Relaxed surfaces of TiMo3Nb4 (P4/mmm)

Miller indices refer to the conventional cell with roughly a = 3.2 Å, c = 12.9 Å. A slab's termination, or an adsorbate's site, needn't be the most stable one. Unless it was free, the lattice is the bulk crystal's, which may come from another functional.

A (001) slab (3 Mo, 4 Nb and 1 Ti atoms), relaxed in r2SCAN with the first 4 atoms held:
8
Lattice="3.226 0 0 0 3.226 0 0 0 25.927" pbc="T T F"
Ti 0 0 10.502
Mo 1.613 1.613 12.103
Nb 0 0 13.615
Nb 1.613 1.613 15.383
Nb 0 0 7.527
Mo 1.613 1.613 8.867
Mo 0 0 17.011
Nb 1.613 1.613 18.445

A (110) slab (15 Mo, 20 Nb and 5 Ti atoms), relaxed in r2SCAN:
40
Lattice="4.5623 0 0 0 12.9151 0 0 0 23.9045" pbc="T T F"
Nb 0 3.076 7.432
Nb 2.281 4.915 7.447
Nb 2.281 8 7.447
Nb 0 9.839 7.432
Mo 2.281 1.633 7.497
Mo 0 6.458 7.45
Mo 2.281 11.282 7.497
Ti 0 0 7.609
Mo 2.281 6.458 9.648
Ti 2.281 0 9.728
Mo 0 1.615 9.685
Nb 2.281 3.139 9.668
Nb 0 4.874 9.652
Nb 0 8.041 9.652
Nb 2.281 9.776 9.668
Mo 0 11.301 9.685
Ti 0 0 11.952
Mo 2.281 1.611 11.952
Nb 0 3.117 11.952
Nb 2.281 4.893 11.952
Mo 0 6.458 11.952
Nb 2.281 8.022 11.952
Nb 0 9.798 11.952
Mo 2.281 11.304 11.952
Ti 2.281 0 14.176
Mo 0 1.615 14.22
Nb 2.281 3.139 14.237
Nb 2.281 9.776 14.237
Mo 0 11.301 14.22
Nb 0 4.874 14.253
Mo 2.281 6.458 14.257
Nb 0 8.041 14.253
Ti 0 0 16.296
Mo 2.281 1.633 16.407
Mo 2.281 11.282 16.407
Nb 0 3.076 16.472
Nb 2.281 4.915 16.458
Mo 0 6.458 16.454
Nb 2.281 8 16.458
Nb 0 9.839 16.472

A (104) slab (15 Mo, 20 Nb and 5 Ti atoms), relaxed in r2SCAN:
40
Lattice="3.226 0 0 0 18.2568 0 0 0 24.073" pbc="T T F"
Nb 0 2.221 7.431
Nb 1.613 4.666 7.522
Mo 0 6.884 7.541
Nb 1.613 9.019 7.497
Mo 1.613 13.577 7.544
Mo 1.613 0.131 7.577
Nb 0 11.521 7.553
Ti 0 15.772 7.661
Nb 0 18.225 9.641
Mo 0 4.599 9.746
Mo 1.613 15.887 9.714
Nb 1.613 2.36 9.768
Nb 1.613 6.821 9.772
Nb 0 9.186 9.801
Mo 1.613 11.41 9.753
Ti 0 13.605 9.807
Nb 0 15.898 11.912
Nb 1.613 0.043 12.026
Mo 0 2.288 12.037
Nb 1.613 4.533 12.047
Mo 1.613 9.16 12.023
Ti 0 11.416 12.037
Mo 1.613 13.673 12.05
Nb 0 6.935 12.161
Nb 1.613 2.216 14.305
Ti 0 9.228 14.266
Mo 1.613 11.422 14.32
Nb 0 13.647 14.272
Nb 1.613 16.011 14.301
Mo 0 18.234 14.327
Nb 0 4.608 14.432
Mo 1.613 6.945 14.359
Ti 0 7.06 16.412
Mo 1.613 4.445 16.496
Mo 1.613 9.255 16.529
Nb 0 11.311 16.52
Mo 0 15.948 16.532
Nb 0 2.355 16.642
Nb 1.613 13.814 16.576
Nb 1.613 18.167 16.551

A (103) slab (24 Mo, 32 Nb and 8 Ti atoms), relaxed in r2SCAN:
64
Lattice="3.226 0 0 0 32.2777 0 0 0 25.1064" pbc="T T F"
Mo 0 4.891 7.58
Nb 1.613 2.825 7.792
Nb 1.613 18.938 7.914
Nb 0 0.391 8.095
Nb 0 16.576 8.094
Mo 1.613 14.525 8.508
Mo 1.613 30.677 8.515
Ti 0 12.215 8.917
Ti 0 28.329 8.926
Mo 1.613 10.062 9.042
Mo 1.613 26.186 9.085
Nb 0 8.058 9.26
Nb 0 24.144 9.267
Nb 1.613 5.444 9.515
Nb 1.613 21.717 9.462
Mo 0 19.397 9.866
Mo 0 3.16 9.989
Nb 1.613 0.91 10.402
Nb 1.613 17.105 10.351
Nb 0 14.736 10.66
Nb 0 30.868 10.683
Mo 1.613 12.52 11.045
Mo 1.613 28.654 11.049
Ti 0 10.31 11.341
Ti 0 26.447 11.334
Mo 1.613 8.146 11.47
Mo 1.613 24.263 11.487
Nb 0 5.961 11.843
Nb 0 22.118 11.8
Nb 1.613 19.749 12.086
Nb 1.613 3.545 12.16
Mo 0 17.471 12.517
Mo 0 1.265 12.589
Nb 1.613 15.191 12.947
Nb 1.613 31.265 13.02
Nb 0 12.775 13.263
Nb 0 28.895 13.307
Mo 1.613 10.59 13.636
Mo 1.613 26.751 13.62
Ti 0 8.426 13.765
Ti 0 24.567 13.772
Mo 1.613 6.216 14.062
Mo 1.613 22.36 14.058
Nb 0 4 14.446
Nb 0 20.146 14.423
Nb 1.613 17.826 14.704
Nb 1.613 1.631 14.756
Mo 0 15.576 15.117
Mo 0 31.617 15.24
Nb 1.613 13.292 15.592
Nb 1.613 29.296 15.644
Nb 0 10.678 15.846
Nb 0 26.869 15.839
Mo 1.613 24.828 16.021
Mo 1.613 8.674 16.064
Ti 0 6.521 16.19
Ti 0 22.685 16.181
Mo 1.613 4.211 16.599
Mo 1.613 20.336 16.591
Nb 0 2.16 17.012
Nb 0 18.344 17.012
Nb 1.613 32.075 17.192
Nb 1.613 15.91 17.314
Mo 0 13.845 17.526

A (111) slab (15 Mo, 20 Nb and 5 Ti atoms), relaxed in r2SCAN with the first 15 atoms held:
40
Lattice="4.5623 0 0 2.2811 13.115 0 0 0 25.7043" pbc="T T F"
Mo 2.281 10.349 10.755
Ti 4.562 11.925 11.034
Mo 4.562 0.386 11.312
Nb 2.281 1.875 11.575
Nb 4.562 3.616 11.883
Mo 2.281 5.169 12.157
Nb 4.562 6.722 12.431
Nb 2.281 8.463 12.739
Mo 4.562 9.952 13.002
Ti 2.281 11.528 13.28
Mo 4.562 13.104 13.559
Nb 4.562 1.478 13.822
Nb 2.281 3.219 14.129
Mo 4.562 4.772 14.403
Nb 2.281 6.325 14.678
Nb 4.562 4.557 7.61
Mo 2.281 6.069 7.791
Nb 4.562 7.527 7.994
Nb 2.281 9.334 8.292
Mo 4.562 10.722 8.586
Ti 2.281 12.3 8.938
Mo 2.281 0.789 9.118
Nb 4.562 2.228 9.367
Nb 2.281 3.984 9.571
Mo 4.562 5.567 9.906
Nb 2.281 7.135 10.182
Nb 4.562 8.846 10.484
Nb 4.562 8.026 14.974
Mo 2.281 9.532 15.227
Ti 4.562 11.142 15.469
Mo 2.281 12.704 15.766
Nb 2.281 1.101 16.126
Nb 4.562 2.863 16.34
Mo 2.281 4.378 16.598
Nb 4.562 5.899 16.874
Nb 2.281 7.665 17.188
Mo 4.562 9.072 17.363
Ti 2.281 10.719 17.557
Mo 4.562 12.186 17.894
Nb 4.562 0.514 18.078

A (102) slab (12 Mo, 16 Nb and 4 Ti atoms), relaxed in r2SCAN with the first 12 atoms held:
32
Lattice="3.226 0 0 0 14.437 0 0 0 25.596" pbc="T T F"
Nb 0 12.896 10.939
Nb 0 5.886 11.043
Nb 1.613 3.583 11.696
Mo 1.613 10.823 11.707
Mo 0 1.452 12.434
Ti 0 8.67 12.434
Mo 1.613 6.517 13.162
Nb 1.613 13.757 13.172
Nb 0 11.454 13.825
Nb 0 4.444 13.929
Nb 1.613 2.142 14.582
Mo 1.613 9.381 14.592
Nb 1.613 2.172 7.627
Mo 1.613 9.336 7.681
Nb 0 7.403 8.085
Nb 0 14.282 8.098
Nb 1.613 5.059 8.778
Mo 1.613 12.308 8.792
Mo 0 2.893 9.515
Ti 0 10.069 9.632
Nb 1.613 0.715 10.292
Mo 1.613 7.935 10.283
Ti 0 7.289 15.233
Mo 0 0.047 15.311
Mo 1.613 5.11 16.079
Nb 1.613 12.34 16.07
Nb 0 3.01 16.809
Nb 0 9.956 16.779
Mo 1.613 8.024 17.404
Nb 1.613 0.706 17.497
Ti 0 6.02 17.901
Mo 0 13.153 17.944

A (112) slab (15 Mo, 20 Nb and 5 Ti atoms), relaxed in r2SCAN:
40
Lattice="4.5623 0 0 0 13.6972 0 0 0 25.4568" pbc="T T F"
Nb 0 9.415 7.668
Nb 0 3.956 8.129
Mo 2.281 10.802 8.075
Mo 2.281 5.423 8.538
Ti 0 12.178 8.616
Mo 2.281 0.046 9.033
Nb 0 6.822 9.001
Nb 0 1.415 9.486
Nb 2.281 8.52 9.492
Nb 2.281 3.092 9.974
Mo 0 9.935 10.098
Mo 0 4.581 10.567
Ti 2.281 11.432 10.643
Nb 2.281 6.068 11.1
Mo 0 12.973 11.139
Nb 2.281 0.712 11.607
Nb 0 7.708 11.711
Nb 0 2.334 12.197
Mo 2.281 9.131 12.195
Mo 2.281 3.809 12.728
Ti 0 10.658 12.728
Nb 0 5.285 13.259
Mo 2.281 12.185 13.262
Nb 0 13.608 13.746
Nb 2.281 6.907 13.85
Mo 0 8.343 14.318
Nb 2.281 1.55 14.357
Ti 2.281 9.884 14.814
Mo 0 3.038 14.89
Mo 0 11.381 15.358
Nb 2.281 4.527 15.483
Nb 0 6.204 15.97
Nb 2.281 12.796 15.964
Mo 2.281 7.573 16.424
Nb 0 0.797 16.456
Ti 0 9.138 16.841
Mo 2.281 2.195 16.919
Nb 0 3.663 17.328
Mo 2.281 10.514 17.382
Nb 0 11.901 17.789

A (214) slab (24 Mo, 32 Nb and 8 Ti atoms), relaxed in r2SCAN:
64
Lattice="7.2136 0 0 2.8854 14.1457 0 0 0 24.0954" pbc="T T F"
Nb 3.522 6.033 7.546
Nb 2.88 11.441 7.502
Nb 1.325 3.857 7.646
Mo 5.693 7.574 7.601
Nb 7.825 9.326 7.626
Mo 4.84 12.843 7.618
Ti 4.244 0.703 7.724
Mo 6.448 2.28 7.667
Nb 5.729 4.608 8.744
Nb 7.917 6.498 8.712
Mo 2.841 8.254 8.742
Nb 5.043 9.98 8.732
Nb 7.188 11.894 8.713
Mo 3.595 2.983 8.777
Mo 9.332 13.624 8.764
Ti 1.411 1.177 8.918
Nb 5.038 7.092 10.026
Mo 7.2 8.844 10.044
Nb 9.361 10.594 10.04
Nb 4.295 12.431 10.05
Mo 3.587 0.005 10.076
Ti 5.748 1.789 10.105
Mo 7.913 3.513 10.071
Nb 2.867 5.224 10.075
Mo 0.705 0.581 11.436
Ti 2.879 2.355 11.436
Mo 5.042 4.109 11.377
Nb 7.202 5.792 11.438
Nb 2.15 7.711 11.386
Mo 4.317 9.422 11.383
Nb 6.485 11.15 11.428
Nb 8.638 13.057 11.381
Mo 5.057 1.188 12.719
Ti 7.22 2.942 12.66
Mo 2.18 4.716 12.659
Nb 4.346 6.386 12.715
Nb 6.5 8.293 12.667
Mo 8.668 10.021 12.712
Nb 3.621 11.732 12.709
Nb 5.783 13.651 12.657
Nb 0.019 0.073 14.02
Mo 2.186 1.784 14.024
Ti 4.351 3.508 13.99
Mo 6.512 5.292 14.02
Nb 1.476 7.011 14.046
Nb 3.624 8.849 14.056
Mo 5.785 10.599 14.051
Nb 7.947 12.351 14.07
Ti 1.474 4.12 15.177
Mo 6.504 2.314 15.319
Mo 3.653 5.819 15.332
Nb 4.37 0.689 15.352
Nb 5.796 7.549 15.383
Nb 7.941 9.463 15.363
Mo 2.93 11.188 15.353
Nb 5.067 12.945 15.384
Nb 1.56 1.44 16.45
Mo 3.651 3.017 16.429
Ti 5.855 4.594 16.372
Mo 8.144 6.6 16.477
Nb 5.16 10.117 16.469
Mo 7.291 11.869 16.495
Nb 9.463 13.41 16.549
Nb 2.891 8.002 16.593

A (118) slab (24 Mo, 32 Nb and 8 Ti atoms), relaxed in r2SCAN:
64
Lattice="4.5623 0 0 0 22.3568 0 0 0 24.1944" pbc="T T F"
Nb 0 1.659 7.489
Nb 0 10.031 7.574
Mo 0 21.503 7.627
Nb 0 4.616 7.687
Mo 0 7.534 7.652
Nb 0 13.189 7.654
Mo 0 15.582 7.696
Ti 0 18.438 7.769
Nb 2.281 22.315 8.727
Nb 2.281 2.827 8.772
Mo 2.281 5.597 8.819
Nb 2.281 8.37 8.767
Nb 2.281 11.227 8.844
Mo 2.281 13.976 8.814
Mo 2.281 19.512 8.818
Ti 2.281 16.631 8.896
Nb 0 20.451 9.982
Mo 0 3.728 10.084
Nb 0 6.511 10.068
Mo 0 12.105 10.05
Mo 0 17.617 10.097
Nb 0 0.961 10.154
Nb 0 9.364 10.216
Ti 0 14.824 10.167
Mo 2.281 1.88 11.439
Nb 2.281 4.616 11.423
Mo 2.281 10.277 11.444
Mo 2.281 15.796 11.439
Nb 2.281 18.561 11.366
Ti 2.281 12.984 11.468
Nb 2.281 21.441 11.484
Nb 2.281 7.513 11.552
Nb 0 16.719 12.642
Nb 0 2.791 12.711
Ti 0 11.248 12.727
Nb 0 5.67 12.828
Mo 0 8.436 12.755
Mo 0 13.955 12.751
Nb 0 19.616 12.771
Mo 0 22.352 12.755
Nb 2.281 0.914 14.041
Ti 2.281 9.408 14.028
Nb 2.281 14.868 13.979
Mo 2.281 6.615 14.098
Mo 2.281 12.127 14.144
Nb 2.281 17.721 14.126
Mo 2.281 20.504 14.11
Nb 2.281 3.78 14.213
Ti 0 7.6 15.299
Mo 0 4.72 15.377
Mo 0 10.256 15.38
Nb 0 13.004 15.35
Nb 0 15.861 15.427
Mo 0 18.634 15.375
Nb 0 21.404 15.423
Nb 0 1.917 15.468
Ti 2.281 5.794 16.425
Mo 2.281 8.65 16.498
Nb 2.281 11.042 16.541
Mo 2.281 16.698 16.543
Nb 2.281 19.616 16.508
Mo 2.281 2.728 16.567
Nb 2.281 14.201 16.621
Nb 2.281 0.216 16.705

A (210) slab (24 Mo, 32 Nb and 8 Ti atoms), relaxed in r2SCAN with the first 24 atoms held:
64
Lattice="7.2136 0 0 0 12.9151 0 0 0 25.6003" pbc="T T F"
Ti 4.328 0 10.997
Nb 4.328 3.112 10.997
Mo 4.328 6.458 10.997
Nb 4.328 9.803 10.997
Mo 6.492 1.601 11.718
Nb 6.492 4.88 11.718
Nb 6.492 8.035 11.718
Mo 6.492 11.314 11.718
Ti 1.443 0 12.439
Nb 1.443 3.112 12.439
Mo 1.443 6.458 12.439
Nb 1.443 9.803 12.439
Mo 3.607 1.601 13.161
Nb 3.607 4.88 13.161
Nb 3.607 8.035 13.161
Mo 3.607 11.314 13.161
Ti 5.771 0 13.882
Nb 5.771 3.112 13.882
Mo 5.771 6.458 13.882
Nb 5.771 9.803 13.882
Mo 0.721 1.601 14.604
Nb 0.721 4.88 14.604
Nb 0.721 8.035 14.604
Mo 0.721 11.314 14.604
Nb 0.814 4.898 7.593
Nb 0.814 8.017 7.593
Mo 0.656 1.54 7.685
Mo 0.656 11.375 7.685
Nb 2.842 3.078 8.123
Nb 2.842 9.837 8.123
Mo 2.811 6.458 8.158
Ti 2.86 0 8.295
Mo 5.041 1.6 8.812
Nb 4.952 4.889 8.818
Nb 4.952 8.026 8.818
Mo 5.041 11.315 8.812
Nb 7.195 3.131 9.546
Mo 7.194 6.458 9.506
Nb 7.195 9.784 9.546
Ti 0.027 0 9.641
Mo 2.177 1.615 10.28
Nb 2.177 4.865 10.286
Nb 2.177 8.05 10.286
Mo 2.177 11.3 10.28
Ti 2.9 0 15.262
Nb 2.88 3.139 15.297
Mo 2.853 6.458 15.288
Nb 2.88 9.776 15.297
Mo 5.071 1.611 16.053
Nb 5.042 4.881 16.08
Nb 5.042 8.034 16.08
Mo 5.071 11.304 16.053
Ti 0.138 0 16.655
Nb 0.063 3.085 16.768
Mo 0.053 6.458 16.756
Nb 0.063 9.83 16.768
Mo 2.257 1.61 17.436
Mo 2.257 11.305 17.436
Nb 2.143 4.893 17.458
Nb 2.143 8.022 17.458
Ti 4.262 0 17.933
Nb 4.257 3.054 18
Mo 4.077 6.458 17.973
Nb 4.257 9.861 18

A (113) slab (36 Mo, 48 Nb and 12 Ti atoms), relaxed in r2SCAN:
96
Lattice="4.5623 0 0 0 29.2322 0 0 0 26.8739" pbc="T T F"
Ti 0 29.193 7.741
Nb 0 5.458 7.896
Nb 2.281 20.07 7.894
Nb 0 10.927 8.231
Nb 2.281 25.553 8.176
Mo 2.281 1.451 8.308
Mo 2.281 6.859 8.506
Mo 0 15.965 8.498
Mo 0 21.442 8.501
Mo 2.281 12.256 8.831
Mo 0 26.793 8.778
Nb 0 2.744 8.876
Nb 2.281 17.387 8.895
Nb 0 8.168 9.173
Nb 2.281 22.767 9.153
Ti 2.281 28.158 9.516
Nb 2.281 4.342 9.58
Ti 0 13.501 9.61
Nb 0 18.888 9.587
Nb 2.281 9.781 9.9
Nb 0 24.379 9.855
Mo 2.281 15.031 10.094
Mo 0 0.351 10.208
Mo 0 5.721 10.398
Mo 2.281 20.326 10.392
Mo 0 11.068 10.712
Mo 2.281 25.682 10.672
Nb 2.281 1.735 10.872
Nb 0 16.335 10.935
Nb 2.281 7.122 11.133
Nb 0 21.721 11.116
Ti 2.281 12.481 11.474
Ti 0 27.084 11.462
Nb 0 3.267 11.708
Nb 2.281 17.862 11.701
Nb 0 8.652 11.992
Nb 2.281 23.274 11.955
Mo 0 13.913 12.232
Mo 2.281 28.519 12.202
Mo 2.281 4.652 12.411
Mo 0 19.254 12.4
Mo 2.281 9.991 12.685
Mo 0 24.607 12.656
Nb 0 0.643 12.889
Nb 2.281 15.247 12.927
Nb 2.281 20.643 13.149
Nb 0 6.03 13.175
Ti 0 11.424 13.44
Ti 2.281 26.016 13.434
Nb 2.281 2.177 13.699
Nb 0 16.798 13.725
Nb 0 22.194 13.947
Nb 2.281 7.565 13.985
Mo 2.281 12.833 14.218
Mo 0 27.449 14.188
Mo 0 3.555 14.463
Mo 2.281 18.186 14.474
Mo 2.281 23.527 14.641
Mo 0 8.921 14.672
Nb 0 14.166 14.919
Nb 2.281 28.788 14.882
Nb 2.281 4.941 15.166
Nb 0 19.578 15.173
Ti 2.281 10.356 15.412
Ti 0 24.959 15.4
Nb 0 1.086 15.741
Nb 2.281 15.719 15.758
Nb 2.281 21.105 15.939
Nb 0 6.473 16.002
Mo 0 11.758 16.201
Mo 2.281 26.372 16.162
Mo 2.281 2.487 16.476
Mo 0 17.114 16.482
Mo 2.281 7.857 16.665
Mo 0 22.409 16.78
Nb 2.281 13.061 17.019
Nb 0 27.659 16.973
Nb 0 3.866 17.294
Nb 2.281 18.553 17.287
Ti 2.281 23.94 17.264
Ti 0 9.282 17.358
Nb 2.281 0.04 17.701
Nb 0 14.673 17.721
Nb 2.281 5.463 17.998
Nb 0 20.053 17.979
Mo 0 25.184 18.043
Mo 2.281 10.648 18.096
Mo 0 1.349 18.368
Mo 2.281 15.998 18.373
Mo 2.281 21.475 18.375
Mo 0 6.757 18.566
Nb 2.281 26.513 18.643
Nb 0 11.887 18.698
Nb 2.281 2.75 18.978
Nb 0 17.37 18.98
Ti 2.281 8.247 19.133
